Relaxed structures: amorphous SiO2/HfO2 with an oxide layer of 75% Al and 25% In

Each slab has the added oxide between SiO2 below and HfO2 above. Learned potentials melted, quenched and relaxed it. DFT then relaxed only its middle, for up to 12 steps.

A slab (Al6Hf24In2O108Si24), relaxed in r2SCAN:
164
Lattice="10.5 0 0 0 10.5 0 0 0 29" pbc="T T F"
O 5.676 0.878 5.31
O 5.989 3.707 5.442
O 4.788 8.552 5.526
O 7.83 5.786 5.718
O 5.156 6.067 6.073
Si 5.198 10.013 6.129
Si 5.959 2.256 6.193
Si 6.423 5.077 6.219
O -0.001 6.681 6.165
O 2.629 6.923 6.205
Si 4.192 7.309 6.432
O 2.158 2.069 6.587
O 1.403 4.589 6.582
Si 8.938 6.659 6.573
O 8.448 8.192 6.566
O 8.978 0.225 6.801
O 7.445 2.252 6.816
O 3.774 10.405 6.799
Si 1.363 6.176 6.905
O 10.113 2.678 7.108
O 6.44 9.789 7.151
O 4.737 2.256 7.293
Si 1.163 3.161 7.269
Si 3.377 1.341 7.383
Si 8.837 1.728 7.413
Si 8.029 9.513 7.359
O 6.666 4.734 7.813
O 4.245 7.67 8.03
O 8.926 6.031 8.083
O 1.363 6.406 8.533
O 6.693 7.176 8.654
O 1.645 3.34 8.824
Si 7.486 5.762 8.767
O 2.813 1.052 8.88
O 8.643 1.626 9.021
O 8.263 9.516 8.969
Si 5.213 7.354 9.27
Si 2.631 2.445 9.787
Si 8.2 0.351 9.873
O 4.837 5.901 9.905
O 3.862 3.477 10.114
Si 1.102 6.164 10.094
O 7.742 5.14 10.24
O 6.725 0.736 10.424
O 10.327 5.275 10.516
O 4.975 8.43 10.464
O 0.958 7.693 10.646
Si 3.906 4.951 10.828
O 2.37 5.478 10.819
O 9.288 0.13 11.007
O 2.228 1.867 11.247
Si 8.96 4.942 11.326
Si 6.166 0.945 11.921
O 9.041 3.385 11.871
Si 4.472 8.772 11.998
O 3.512 10.137 12.03
O 4.802 1.773 12.085
Si 1.453 8.174 12.097
Si 3.277 1.207 12.32
O 3.041 7.871 12.307
O 4.418 4.997 12.372
O 0.814 9.643 12.415
O 5.939 9.863 12.407
Si 9.765 10.127 12.445
O 8.718 5.921 12.569
O 7.257 1.707 12.823
O 8.765 8.824 12.781
O 5.473 7.668 13.041
Si 8.726 2.341 13.083
O 0.629 7.227 13.166
O 9.696 1.025 13.299
Al 6.976 8.728 13.42
Al 4.858 6.031 13.677
Al 9.296 7.154 13.662
O 2.739 1.588 13.78
O 8.84 3.143 14.491
O 7.706 7.534 14.64
O 1.253 4.121 14.724
In 1.637 6.289 14.7
O 7.156 10.022 14.661
O 3.643 6.7 14.775
Al 2.247 2.656 15.015
O 5.735 4.87 15.063
O 9.977 6.192 15.118
O 9.962 9.261 15.108
O 4.542 9.825 15.295
O 5.778 2.065 15.431
Al 5.934 0.362 15.601
Hf 9.891 4.329 15.618
O 3.565 3.394 15.932
Si 5.169 3.469 15.866
O 1.804 8.174 15.865
O 1.196 1.513 16.129
Hf 8.245 9.098 16.087
Hf 3.81 8.328 16.196
Hf 0.84 9.885 16.334
Hf 6.739 5.813 16.791
O 4.899 6.626 16.974
O 8.447 4.633 17.107
O 6.858 10.417 17.116
O 7.844 7.484 17.186
O 5.816 3.815 17.401
O 0.559 4.024 17.373
O 9.716 9.813 17.598
O 2.544 9.851 17.608
Al 0.913 2.328 17.676
O 5.077 8.8 17.805
O 9.926 2.018 18.558
O 2.292 2.18 18.733
O 3.04 6.154 18.793
Hf 9.516 4.321 18.925
O 6.495 6.236 18.928
Hf 4.732 7.159 18.942
O 9.931 6.202 18.978
Hf 6.044 10.194 19.022
O 4.758 1.201 19.073
Hf 6.085 2.865 19.238
In 8.332 7.292 19.212
Hf 2.745 0.241 19.344
Hf 2.557 4.358 19.341
Hf 9.39 0.31 19.374
O 7.395 1.257 19.366
O 7.745 3.86 19.842
O 7.829 9.195 19.813
O 0.794 10.146 19.785
O 4.371 3.818 19.912
O 4.249 9.14 19.948
O 0.741 3.993 19.984
O 2.513 0.036 21.541
O 6.013 0.04 21.542
O 9.505 0.041 21.542
O 2.514 5.286 21.54
O 6.011 5.289 21.54
O 9.505 5.29 21.541
O 2.518 2.76 21.732
O 6.018 2.763 21.738
O 9.517 2.764 21.738
O 2.518 8.011 21.734
O 6.019 8.013 21.738
O 9.516 8.015 21.738
Hf 0.767 3.877 22.024
Hf 4.267 3.878 22.025
Hf 7.766 3.88 22.027
Hf 0.768 9.127 22.025
Hf 4.269 9.127 22.026
Hf 7.766 9.13 22.029
Hf 2.518 1.291 23.125
Hf 6.017 1.292 23.128
Hf 9.516 1.294 23.127
Hf 2.518 6.54 23.123
Hf 6.018 6.54 23.127
Hf 9.516 6.543 23.126
O 7.763 0.001 23.502
O 0.764 5.247 23.493
O 4.267 5.246 23.496
O 7.762 5.25 23.5
O 0.764 10.498 23.495
O 4.268 10.497 23.497
O 0.77 2.439 23.551
O 4.265 2.439 23.552
O 7.769 2.442 23.553
O 0.77 7.688 23.55
O 4.267 7.688 23.552
O 7.769 7.691 23.554

A slab (Al6Hf24In2O108Si24), relaxed in r2SCAN:
164
Lattice="10.5 0 0 0 10.5 0 0 0 28" pbc="T T F"
O 8.543 4.627 5.038
O 1.223 1.496 5.069
O 0.797 4.043 5.062
O 10.306 6.548 5.06
O 5.775 4.204 5.299
O 3.434 2.932 5.353
O 0.224 9.252 5.398
Si 10.056 5 5.542
Si 1.808 2.898 5.678
Si 1.114 0.074 5.85
Si 7.151 4.893 5.862
O 6.842 6.506 5.894
O 2.092 7.518 5.89
Si 0.482 7.724 5.942
O 2.669 10.062 5.904
O 4.549 8.046 6.2
Si 4.738 3.371 6.256
Si 3.081 8.616 6.538
Si 5.918 7.465 6.831
O 5.706 2.26 7.026
O 0.391 0.531 7.219
O 10.038 4.964 7.174
O 1.788 3.089 7.316
O 7.397 4.171 7.309
O 6.677 8.809 7.313
O 8.363 1.619 7.404
O 4.088 4.281 7.452
O 0.072 7.45 7.518
Si 7.131 2.637 7.793
Si 9.507 0.617 8.026
O 5.611 6.534 8.123
O 2.691 8.867 8.103
O 8.942 9.605 8.131
Si 2.647 4.184 8.188
O 1.87 5.605 8.178
Si 0.286 5.98 8.198
Si 7.537 9.067 8.659
O 6.966 2.382 9.396
O 7.985 7.705 9.403
O 9.976 1.116 9.463
O 5.815 4.411 9.473
Si 5.306 5.949 9.601
O 2.81 3.553 9.677
O 10.259 5.746 9.686
Si 2.703 9.283 9.693
O 6.751 10.029 9.696
O 4.915 1.413 10.225
Si 5.604 2.927 10.165
O 3.808 5.808 10.203
O 4.266 9.325 10.21
O 2.203 0.265 10.273
O 9.175 3.404 10.388
O 1.693 8.241 10.425
Si 5.416 10.415 10.568
Si 9.618 1.908 10.788
Si 9.488 4.919 10.822
O 5.984 6.871 10.751
Si 7.55 7.245 10.892
Si 3.427 4.395 10.961
O 8.209 5.807 11.23
O 4.769 3.538 11.457
O 0.572 1.965 11.606
Si 1.599 0.67 11.731
O 8.601 1.064 11.661
Si 1.175 8.268 11.992
O 7.842 8.409 11.952
O 6.029 10.373 12.112
O 2.446 4.588 12.159
O 10.243 4.742 12.229
Al 7.843 10.134 12.207
O 0.804 9.866 12.282
O 10.366 7.451 12.402
O 2.384 7.749 12.864
O 2.54 1.223 12.963
In 1.2 3.518 13.297
Al 10.003 6.085 13.367
O 4.279 9.494 13.831
Al 5.969 10.072 14.038
O 7.761 10.389 13.966
O 8.424 5.798 14.186
Al 3.278 8.077 14.249
O 10.184 2.6 14.509
O 0.366 5.195 14.64
Hf 3.316 0.546 14.71
O 5.319 1.139 14.832
O 2.89 3.844 14.784
O 3.949 6.554 14.773
In 9.007 0.949 15.264
Si 3.89 5.06 15.32
O 6.134 8.672 15.281
O 2.334 9.21 15.314
Hf 9.281 4.237 15.495
O 5.396 4.451 15.471
Hf 7.45 7.05 15.462
O 7.849 2.693 15.642
O 8.985 8.062 15.736
O 1.889 1.318 15.98
Hf 5.895 2.624 16.149
Hf 2.066 3.234 16.648
O 10.236 10.392 16.61
O 7.911 5.369 16.683
O 3.235 5.127 16.863
O 3.991 10.448 16.878
O 3.979 2.581 17.009
O 0.108 3.861 17.032
Hf 1.663 9.913 17.091
O 7.432 10.382 17.069
Hf 5.627 9.234 17.25
O 7.02 7.693 17.559
Hf 9.056 8.978 17.578
O 4.226 7.85 17.793
O 0.775 8.324 17.937
O 6.123 2.053 18.07
O 8.886 2.073 18.395
Hf 3.976 1.243 18.533
Hf 3.802 6.168 18.52
O 1.902 2.711 18.587
Hf 7.58 5.989 18.564
Al 7.508 0.975 18.653
O 9.222 7.232 18.698
O 2.329 0.028 18.92
Hf 10.365 3.083 18.902
O 5.605 5.373 18.997
O 1.845 5.794 19.044
Al 0.444 6.927 18.967
O 5.535 10.338 19.048
O 9.142 4.769 19.169
O 8.765 10.169 19.166
O 0.29 1.238 20.708
O 3.796 1.234 20.703
O 7.301 1.235 20.703
O 0.299 6.49 20.717
O 3.806 6.489 20.709
O 7.3 6.488 20.712
O 0.297 3.964 20.906
O 3.8 3.961 20.894
O 7.299 3.96 20.903
O 0.295 9.21 20.909
O 3.796 9.209 20.902
O 7.3 9.207 20.904
Hf 2.05 5.08 21.193
Hf 5.55 5.079 21.191
Hf 9.047 5.08 21.199
Hf 2.046 10.327 21.192
Hf 5.548 10.323 21.186
Hf 9.046 10.327 21.192
Hf 0.296 2.491 22.293
Hf 3.798 2.492 22.285
Hf 7.297 2.487 22.289
Hf 0.297 7.743 22.302
Hf 3.799 7.74 22.295
Hf 7.298 7.74 22.299
O 2.046 1.2 22.659
O 5.549 1.196 22.655
O 9.044 1.196 22.666
O 2.051 3.64 22.715
O 5.545 3.637 22.715
O 9.045 3.639 22.723
O 2.056 6.448 22.667
O 5.549 6.445 22.668
O 9.047 6.447 22.674
O 2.047 8.891 22.723
O 5.547 8.889 22.719
O 9.045 8.891 22.727

A slab (Al6Hf24In2O108Si24), relaxed in r2SCAN:
164
Lattice="10.5 0 0 0 10.5 0 0 0 29" pbc="T T F"
O 5.078 5.465 5.434
O 4.267 8.167 5.38
O 4.216 2.88 5.508
O 3.462 0.288 5.623
O 9.48 2.924 5.82
O 1.594 2.156 5.902
O 6.843 3.628 5.872
O 1.657 8.867 6.019
Si 5.261 3.991 6.133
Si 5.203 6.975 6.059
Si 3.259 9.254 6.13
Si 3.172 1.799 6.179
O 6.788 7.422 6.162
O 10.28 0.239 6.255
O 8.656 5.58 6.343
Si 8.335 3.964 6.447
O 9.494 8.159 6.391
Si 0.085 1.847 6.451
Si 0.212 9.227 6.742
Si 8.275 7.118 6.823
O 4.516 6.729 7.499
O 4.916 3.97 7.746
O 3.715 9.208 7.701
O 3.427 1.845 7.79
O 8.313 3.641 8.027
O 0.013 2.103 8.053
O 8.092 7.309 8.443
O 0.502 9.185 8.361
Si 3.869 7.798 8.498
Si 4.4 2.756 8.719
Si 9.313 2.744 8.921
O 2.362 7.375 8.926
O 5.733 1.923 9.114
O 8.351 1.516 9.465
Si 1.05 8.156 9.461
O 10.4 7.065 9.771
Si 8.779 7.12 9.912
O 4.644 8.047 9.886
O 3.741 3.294 10.067
Si 6.953 1.955 10.168
O 9.805 3.611 10.19
O 8.313 5.754 10.61
O 7.227 3.445 10.739
O 1.323 9.136 10.708
O 8.341 8.275 10.935
Si 8.587 4.251 11.058
O 6.584 1.091 11.473
Si 4.592 8.171 11.492
Si 3.761 3.759 11.609
O 1.3 1.164 11.758
O 2.487 4.681 11.837
Si 0.785 10.161 11.835
O 4.865 9.704 11.935
O 5.127 4.516 12.048
O 5.675 7.123 12.042
O 9.69 10.135 12.02
O 3.195 7.806 12.232
Si 8.678 8.919 12.401
Si 6.115 0.013 12.545
O 3.693 2.39 12.592
O 8.956 4.124 12.633
O 7.273 9.508 12.94
Si 5.517 5.805 12.962
Al 2.015 1.853 13.152
O 1.483 9.604 13.207
O 9.274 7.995 13.538
Si 2.385 8.301 13.538
O 7.009 5.6 13.563
In 1.976 5.12 13.719
Si 8.341 4.816 13.943
O 1.322 7.094 13.861
O 5.683 0.719 13.992
O 1.236 3.155 13.987
O 4.402 6.019 14.102
Al 4.41 1.947 14.24
O 2.856 1.109 14.689
O 9.525 5.72 14.652
Al 10.337 7.442 14.829
O 3.13 8.736 14.903
O 8.501 0.355 15.02
O 4.26 3.411 15.085
O 8.112 3.861 15.258
O 2.443 5.063 15.713
Al 4.217 5.15 15.667
O 0.222 9.033 15.678
O 6.555 8.611 15.832
Hf 6.807 0.062 15.852
In 2.123 2.963 15.927
O 5.991 5.081 16.098
Al 9.774 10.453 16.079
Hf 2.156 9.884 16.193
O 6.043 1.939 16.344
O 0.716 0.937 16.442
O 0.294 6.577 16.512
Al 6.772 3.564 16.585
Hf 9.491 4.905 16.579
O 0.274 3.465 16.805
Hf 6.249 6.959 16.823
O 4.257 6.618 17.042
O 8.116 6.283 17.369
O 3.409 0.236 17.585
O 8.822 0.312 17.59
O 3.259 3.008 17.723
O 8.363 3.409 17.688
O 1.89 8.465 17.788
Si 0.96 7.084 17.947
O 6.192 10.438 17.93
Hf 4.971 1.71 18.204
Hf 10.26 1.965 18.2
O 5.904 3.604 18.27
O 2.018 5.982 18.588
O 6.116 7.201 18.824
O 10.175 7.189 18.892
Hf 3.89 6.918 18.994
O 0.788 0.482 19.071
Hf 7.656 0.107 19.332
O 0.691 3.292 19.319
Hf 8.216 6.968 19.35
Hf 2.525 3.78 19.4
Hf 7.44 3.387 19.547
Hf 2.551 10.399 19.455
O 6.294 1.642 19.774
O 8.842 1.804 19.818
O 3.522 1.713 19.883
O 3.658 8.719 19.913
O 8.459 8.878 19.918
O 8.527 5.106 19.966
O 3.962 5.188 19.973
O 2.407 3.49 21.602
O 7.655 3.491 21.602
O 2.407 6.991 21.6
O 7.658 6.987 21.6
O 2.408 10.492 21.6
O 7.657 10.489 21.601
O 4.935 3.494 21.8
O 10.185 3.486 21.801
O 4.936 6.992 21.799
O 10.186 6.989 21.798
O 4.935 10.491 21.801
O 10.187 10.488 21.8
Hf 3.825 1.742 22.085
Hf 9.074 1.737 22.086
Hf 3.824 5.243 22.085
Hf 9.075 5.238 22.085
Hf 3.825 8.74 22.085
Hf 9.075 8.739 22.085
Hf 1.161 3.486 23.188
Hf 6.41 3.491 23.189
Hf 1.16 6.987 23.187
Hf 6.412 6.989 23.187
Hf 1.163 10.487 23.188
Hf 6.41 10.489 23.188
O 0.017 1.736 23.613
O 2.458 1.738 23.558
O 5.265 1.743 23.613
O 7.705 1.739 23.557
O 0.018 5.237 23.61
O 2.459 5.241 23.559
O 5.267 5.243 23.612
O 7.709 5.242 23.56
O 0.017 8.737 23.612
O 2.458 8.739 23.558
O 5.267 8.74 23.612
O 7.707 8.742 23.557

A slab (Al6Hf24In2O108Si24), relaxed in r2SCAN:
164
Lattice="10.5 0 0 0 10.5 0 0 0 29" pbc="T T F"
O 6.141 0.869 5.454
O 5.346 5.989 5.633
O 4.824 8.987 5.575
O 8.602 1.873 5.741
O 6.362 3.542 5.681
O 3.577 0.885 6.075
Si 7.016 2.098 6.081
Si 4.957 0.007 6.182
O 0.947 1.643 6.215
O 10.083 3.88 6.204
Si 5.143 7.518 6.242
O 1.465 5.712 6.309
O 9.335 6.486 6.265
Si 9.977 2.309 6.55
Si 5.979 4.816 6.611
O 6.708 7.78 6.722
Si 10.425 5.354 6.761
Si 2.174 0.802 6.895
O 1.809 9.721 6.867
Si 7.979 6.825 7.141
O 3.753 7.246 7.105
O 7.331 5.355 7.33
Si 2.366 6.455 7.459
O 6.782 2.084 7.694
O 5.356 10.391 7.78
O 5.014 4.557 7.891
O 1.222 7.476 8.005
O 9.706 1.882 8.096
Si 1.21 9.049 8.214
O 10.347 5.186 8.376
O 2.41 1.189 8.491
O 8.545 7.534 8.46
O 10.334 9.829 8.49
Si 6.513 0.741 8.551
O 2.702 5.34 8.586
O 7.905 10.429 8.569
Si 9.359 0.531 8.931
Si 4.13 4.897 9.207
O 6.348 7.39 9.575
O 1.997 9.249 9.669
Si 2.838 2.038 9.841
O 3.778 3.382 9.789
Si 9.801 4.939 9.901
Si 7.903 7.203 9.884
O 6.06 0.939 10.071
O 9.407 3.378 10.122
O 8.385 5.701 10.214
O 4.432 6.064 10.293
O 9.668 0.861 10.498
O 1.406 2.432 10.482
O 4.8 9.092 10.614
Si 5.177 7.497 10.679
O 3.591 0.969 10.796
Si 10.353 2.314 10.86
Si 4.982 0.169 11.022
O 0.301 5.242 11.126
O 8.282 8.16 11.125
Si 1.731 8.915 11.232
O 0.284 8.19 11.345
O 2.835 7.859 11.785
O 5.851 7.212 12.117
Si 9.46 8.085 12.22
O 1.588 10.136 12.338
O 5.511 0.327 12.528
O 10.206 2.451 12.476
In 10.264 4.759 13.045
O 9.471 6.831 13.279
Al 2.817 7.1 13.322
In 9.934 0.674 13.429
O 9.18 9.25 13.351
Si 5.765 6.479 13.531
O 6.121 4.875 13.576
O 1.8 5.683 13.55
Al 2.236 10.13 13.991
Si 5.2 0.757 14.087
O 4.299 6.684 14.105
O 3.645 0.486 14.334
O 5.673 2.265 14.42
O 8.725 4.1 14.368
O 6.994 6.957 14.504
O 2.406 8.409 14.493
Al 5.162 3.862 14.748
O 0.823 3.764 14.8
O 3.469 3.947 14.83
O 0.827 0.161 14.914
Si 2.116 4.751 14.894
Al 7.474 5.182 15.025
O 6.156 10.353 15.032
Hf 8.845 7.782 15.113
O 8.913 1.363 15.193
Al 7.494 0.512 15.876
O 0.103 8.027 15.942
Hf 9.762 3.163 15.995
O 6.002 4.836 16.063
O 2.042 5.781 16.137
O 8.771 5.976 16.071
O 8.465 9.514 16.136
Hf 2.138 7.7 16.334
Hf 10.348 10.214 16.675
O 8.209 3.508 17.18
O 0.036 1.647 17.326
O 3.958 7.547 17.385
O 7.12 1.139 17.492
O 1.514 9.324 17.456
O 0.084 4.301 17.567
O 4.146 1.383 17.692
O 7.253 7.187 17.706
Hf 5.39 5.868 17.824
Hf 8.696 5.49 18.13
Al 5.616 0.67 18.212
O 4.041 4.518 18.283
O 9.513 9.452 18.612
O 6.809 4.78 18.769
O 5.785 9.565 18.89
Hf 3.839 2.757 19.042
Hf 7.566 2.84 19.023
Hf 0.168 2.895 19.036
Hf 7.731 8.474 19.069
Hf 3.98 8.475 19.209
Hf 0.943 8.97 19.427
O 2.112 7.347 19.498
O 9.135 1.656 19.629
O 5.732 1.891 19.601
O 2.02 2.23 19.553
O 9.124 4.156 19.594
O 5.407 7.01 19.617
O 9.058 6.974 19.573
O 2.575 9.911 19.695
O 0.409 2.97 21.265
O 3.902 2.972 21.263
O 7.41 2.969 21.262
O 0.408 8.219 21.26
O 3.902 8.221 21.26
O 7.41 8.22 21.258
O 7.412 5.693 21.45
O 0.412 0.443 21.455
O 3.91 0.446 21.454
O 7.412 0.444 21.456
O 0.413 5.691 21.456
O 3.91 5.695 21.455
Hf 2.16 1.564 21.748
Hf 5.662 1.561 21.746
Hf 9.162 1.561 21.748
Hf 2.16 6.812 21.747
Hf 5.663 6.811 21.741
Hf 9.163 6.81 21.743
Hf 0.412 4.226 22.849
Hf 3.91 4.229 22.846
Hf 7.413 4.227 22.843
Hf 0.411 9.474 22.845
Hf 3.91 9.478 22.844
Hf 7.412 9.474 22.843
O 2.16 2.936 23.22
O 5.66 2.937 23.214
O 9.162 2.934 23.218
O 2.158 8.186 23.216
O 5.661 8.185 23.209
O 9.16 8.182 23.212
O 2.162 0.127 23.274
O 5.661 0.125 23.273
O 9.162 0.124 23.275
O 2.163 5.378 23.276
O 5.664 5.377 23.27
O 9.16 5.376 23.272

A slab (Al6Hf24In2O108Si24), relaxed in r2SCAN:
164
Lattice="10.5 0 0 0 10.5 0 0 0 29" pbc="T T F"
O 1.266 4.502 5.354
O 9.204 5.132 5.531
O 0.423 7.21 5.463
O 2.024 1.841 5.68
O 6.231 4.824 5.719
O 1.295 9.807 5.748
O 7.524 7.031 5.788
Si 0.225 5.643 5.919
O 9.134 9.117 5.903
O 6.347 9.361 5.869
O 3.734 3.728 6.063
Si 7.704 5.474 6.126
Si 2.143 3.384 6.184
Si 0.193 8.676 6.188
Si 7.675 8.526 6.35
O 3.873 10.435 6.271
Si 2.305 0.413 6.413
Si 4.957 4.532 6.748
Si 5.14 9.681 6.945
O 4.251 5.845 7.386
O 0.579 5.734 7.513
O 1.551 3.405 7.725
O 7.866 5.01 7.674
O 4.654 8.32 7.684
O 0.396 8.59 7.779
O 2.048 0.667 7.997
O 5.615 3.677 7.965
O 7.579 8.41 7.975
O 5.914 10.472 8.146
O 7.849 2.363 8.414
Si 7.139 3.821 8.494
Si 4.088 7.032 8.474
Si 1.022 4.642 8.637
O 2.556 7.418 8.824
Si 7.001 9.549 8.969
Si 1.189 8.236 9.128
O 8.331 10.481 9.263
Si 2.455 1.13 9.477
O 2.4 4.984 9.502
O 3.161 2.574 9.558
Si 7.855 1.435 9.804
O 4.834 6.583 9.834
O 10.408 4.671 9.855
O 0.236 7.197 9.854
O 7.116 4.229 10.041
O 3.606 0.224 10.193
O 1.4 9.349 10.221
O 6.437 8.9 10.332
O 1.169 1.263 10.484
Si 2.941 3.823 10.502
O 6.483 0.933 10.628
Si 10.104 6.065 10.726
O 8.701 2.072 11.019
O 4.52 4.164 11.07
O 8.617 6.42 11.073
Si 4.841 5.882 11.264
Si 1.046 10.403 11.399
Al 7.605 5.096 11.455
Si 6.407 10.021 11.523
Si 3.749 0.358 11.814
O 2.048 3.946 11.821
O 6.178 5.856 12.073
O 3.583 6.268 12.223
O 10.239 10.068 12.179
O 4.018 1.9 12.261
O 0.361 6.231 12.259
O 4.972 9.948 12.284
O 2.326 10.394 12.435
Si 8.186 2.598 12.495
Si 4.992 3.151 12.503
Al 1.955 5.526 12.511
O 6.515 2.711 12.556
O 8.568 4.155 12.608
O 7.52 9.785 12.611
Al 8.972 10.376 13.313
O 8.739 1.589 13.608
O 4.548 4.072 13.707
In 9.879 7.18 14
Al 4.047 5.686 14.188
O 2.207 5.864 14.183
O 5.343 6.841 14.467
O 9.397 9.14 14.569
O 8.201 6.235 14.76
Si 6.673 6.589 15.297
O 10.46 4.743 15.666
O 0.685 7.481 15.779
O 3.65 5.166 15.926
O 6.487 5.061 15.986
Hf 1.579 5.704 16.118
O 7.446 2.706 16.345
Hf 8.558 4.398 16.255
O 0.135 0.876 16.398
In 10.483 9.377 16.36
O 6.816 7.608 16.551
Al 5 4.534 16.751
O 4.995 3.077 17.751
O 9.469 3.404 17.802
O 8.363 5.609 17.926
Hf 6.966 1.852 17.981
O 5.325 0.547 18.142
Hf 0.189 1.764 18.127
O 1.934 2.971 18.073
O 2.206 5.686 18.086
O 1.997 0.453 18.194
O 5.097 5.609 18.197
O 8.68 0.83 18.253
Hf 6.815 6.939 18.415
O 10.343 9.081 18.523
Hf 3.539 1.724 18.556
Al 3.582 6.745 18.823
O 5.008 7.916 18.97
O 2.51 8.085 19.056
O 7.396 8.591 19.327
O 7.093 3.23 19.44
Hf 9.018 4.431 19.592
Hf 1.659 9.642 19.622
Hf 1.748 4.363 19.664
Hf 5.464 9.722 19.694
Hf 8.85 9.94 19.657
Hf 5.333 4.267 19.773
O 0.114 3.147 19.926
O 3.647 3.068 20.022
O 3.633 0.236 20.127
O 0.079 5.656 20.112
O 0.074 0.492 20.185
O 7.033 0.458 20.207
O 3.608 5.652 20.23
O 6.984 5.696 20.161
O 1.833 4.496 21.811
O 5.336 4.487 21.814
O 8.832 4.491 21.811
O 1.828 9.742 21.811
O 5.334 9.738 21.816
O 8.824 9.741 21.814
O 1.833 1.766 22.013
O 5.333 1.763 22.02
O 8.831 1.766 22.015
O 1.831 7.018 21.997
O 5.33 7.012 22.005
O 8.828 7.016 22.001
Hf 7.082 0.649 22.308
Hf 0.08 0.652 22.3
Hf 3.581 0.652 22.307
Hf 0.079 5.901 22.289
Hf 3.578 5.899 22.295
Hf 7.08 5.896 22.295
Hf 1.833 3.237 23.397
Hf 5.335 3.234 23.401
Hf 8.835 3.237 23.399
Hf 1.829 8.482 23.39
Hf 5.331 8.479 23.395
Hf 8.829 8.48 23.393
O 0.084 2.086 23.828
O 3.582 2.086 23.834
O 7.084 2.083 23.836
O 0.082 4.526 23.762
O 3.58 4.525 23.767
O 7.085 4.524 23.77
O 0.081 7.33 23.817
O 3.577 7.33 23.821
O 7.079 7.328 23.822
O 0.076 9.771 23.765
O 3.575 9.77 23.769
O 7.078 9.768 23.775

A slab (Al6Hf24In2O108Si24), relaxed in r2SCAN:
164
Lattice="10.5 0 0 0 10.5 0 0 0 29" pbc="T T F"
O 4.432 2.27 5.419
O 1.666 3.479 5.536
O 6.175 0.134 5.704
O 7.003 2.709 5.837
O 9.395 3.806 5.763
Si 5.783 1.675 6.146
O 8.606 9.774 6.088
Si 3.135 2.977 6.152
O 7.207 5.324 6.379
O 6.801 7.912 6.361
O 0.163 8.031 6.411
Si 0.353 3.848 6.487
Si 7.929 3.869 6.489
Si 7.053 9.508 6.53
O 0.58 0.2 6.644
O 3.737 4.37 6.717
Si 10.016 9.482 6.827
O 2.503 6.864 6.864
O 0.433 5.36 7.104
O 2.725 1.775 7.157
Si 6.63 6.561 7.266
Si 0.928 6.899 7.317
Si 3.577 5.791 7.463
Si 1.262 1.297 7.647
O 0.365 2.667 7.634
O 5.041 6.431 7.554
O 5.627 1.62 7.78
O 8.175 3.65 8.076
O 6.676 9.743 8.103
O 9.646 9.429 8.395
O 7.392 6.573 8.71
Si 6.426 0.661 8.838
O 2.892 5.455 8.894
O 0.65 7.372 8.872
O 1.536 0.612 9.076
O 7.923 1.244 9.101
Si 8.015 2.857 9.456
Si 10.171 8.457 9.582
O 5.446 0.967 10.124
O 6.656 3.23 10.241
O 2.547 8.77 10.189
Si 7.701 6.891 10.267
O 4.22 3.627 10.418
Si 3.38 5.019 10.358
O 9.143 7.562 10.391
Si 1.689 10.157 10.399
O 9.12 3.423 10.496
O 0.238 9.498 10.691
Si 5.34 2.491 10.813
O 6.708 8.018 10.799
O 4.039 6.443 10.851
O 2.024 4.734 11.127
O 7.749 5.578 11.226
Si 3.42 7.895 11.271
O 4.508 9.047 11.513
O 2.179 0.472 11.734
Si 8.85 4.491 11.713
Si 5.98 8.703 12.055
O 0.492 2.789 12.196
O 10.224 5.261 12.155
Si 1.064 4.294 12.3
O 5.298 2.206 12.393
O 6.591 10.081 12.595
O 2.688 7.537 12.685
O 8.455 3.664 13.106
O 5.711 7.639 13.21
Al 5.529 0.77 13.315
Si 2.243 0.324 13.352
Hf 9.862 2.142 13.702
O 1.796 4.515 13.72
O 1.475 9.478 13.818
O 3.814 0.221 13.864
Si 2.157 8.042 14.114
O 9.061 0.466 14.169
O 1.458 1.464 14.216
O 8.131 6.662 14.165
O 0.97 7.043 14.607
Al 6.497 7.218 14.627
Al 9.707 7.121 14.76
O 5.984 0.542 15.014
In 8.03 4.642 15.055
O 5.928 5.617 15.17
O 10.383 3.12 15.311
O 3.207 8.249 15.373
In 7.892 9.959 15.468
O 7.131 2.949 15.58
Hf 1.242 4.775 15.571
O 9.819 5.641 15.817
O 6.293 8.504 15.841
Hf 4.428 10.005 15.844
Al 1.449 1.845 15.988
O 3.269 5.665 16
O 9.352 8.312 15.987
Si 4.827 5.294 16.286
O 2.626 0.464 16.4
O 1.936 3.357 16.765
O 4.987 3.881 17.043
O 0.424 1.102 17.249
O 7.912 0.462 17.33
Hf 6.556 2.252 17.269
O 5.104 0.715 17.392
O 1.205 5.86 17.473
O 7.943 5.876 17.55
Hf 2.862 7.161 17.502
O 5.056 6.388 17.565
Hf 9.878 7.034 17.602
O 8.427 2.927 17.846
O 3.618 9.048 17.828
O 1.104 8.347 17.9
Hf 1.755 10.267 18.094
Al 9.79 1.931 18.293
Al 6.801 7.174 18.286
O 8.499 8.129 18.56
O 6.173 8.735 18.886
O 6.411 3.476 19.073
Hf 1.449 4.507 19.08
Hf 8.273 4.533 19.099
Hf 4.79 4.652 19.099
Hf 8.033 9.983 19.094
Hf 4.819 10.193 19.11
O 10.351 3.359 19.181
O 3.144 3.587 19.304
O 3.03 6.198 19.338
O 9.94 5.931 19.434
O 2.949 0.531 19.48
O 9.745 0.616 19.476
O 6.501 0.767 19.601
O 6.537 5.996 19.624
O 1.233 4.794 21.201
O 4.732 4.797 21.2
O 8.241 4.795 21.201
O 1.234 10.044 21.201
O 4.735 10.048 21.2
O 8.241 10.044 21.201
O 1.233 2.072 21.397
O 4.73 2.075 21.393
O 8.231 2.072 21.398
O 1.23 7.322 21.4
O 4.729 7.324 21.397
O 8.227 7.321 21.399
Hf 2.981 0.961 21.684
Hf 6.48 0.962 21.685
Hf 9.982 0.959 21.684
Hf 2.979 6.211 21.686
Hf 6.478 6.211 21.687
Hf 9.979 6.209 21.687
Hf 1.233 3.546 22.786
Hf 4.73 3.546 22.784
Hf 8.234 3.546 22.785
Hf 1.231 8.796 22.786
Hf 4.73 8.797 22.785
Hf 8.231 8.795 22.786
O 2.983 2.4 23.21
O 6.479 2.401 23.21
O 9.982 2.4 23.208
O 2.981 4.842 23.159
O 6.482 4.84 23.156
O 9.983 4.84 23.161
O 6.476 7.65 23.213
O 9.978 7.649 23.211
O 2.981 7.651 23.211
O 2.98 10.091 23.157
O 6.482 10.091 23.155
O 9.982 10.089 23.159
